Relaxed surfaces of NaO4Sr3Tl (R-3m)

Miller indices refer to the conventional cell with roughly a = 3.7 Å, c = 80.8 Å. A slab's termination, or an adsorbate's site, needn't be the most stable one. Unless it was free, the lattice is the bulk crystal's, which may come from another functional.

A (0001) slab (2 Na, 8 O, 6 Sr and 2 Tl atoms), relaxed in r2SCAN+rVV10:
18
Lattice="3.6503 0 0 -1.8252 3.1613 0 0 0 39.3082" pbc="T T F"
Tl 0 0 7.682
O 0 2.108 9.197
Sr 1.825 1.054 10.597
O 0 0 12.079
Sr 0 2.108 13.559
O 1.825 1.054 15.039
Sr 0 0 16.518
O 0 2.108 17.99
Na 1.825 1.054 18.861
Na 0 2.108 20.447
O 1.825 1.054 21.318
Sr 0 0 22.79
O 0 2.108 24.269
Sr 1.825 1.054 25.749
O 0 0 27.229
Sr 0 2.108 28.712
O 1.825 1.054 30.111
Tl 0 0 31.626
